Relaxed surfaces of SrRh (I41/amd)

Miller indices refer to the conventional cell with roughly a = 4.6 Å, c = 20.9 Å. A slab's termination, or an adsorbate's site, needn't be the most stable one. Unless it was free, the lattice is the bulk crystal's, which may come from another functional.

A (001) slab (4 Rh and 4 Sr atoms, net moment 1.2 μB), relaxed in r2SCAN:
8
Lattice="4.5744 0 0 0 4.5744 0 0 0 23.6213" pbc="T T F"
Sr 0 3.431 7.67
Rh 2.287 1.144 8.764
Rh 2.287 3.431 9.638
Sr 0 1.144 10.698
Sr 2.287 3.431 12.923
Rh 0 1.144 13.984
Rh 2.287 1.144 14.857
Sr 0 3.431 15.952
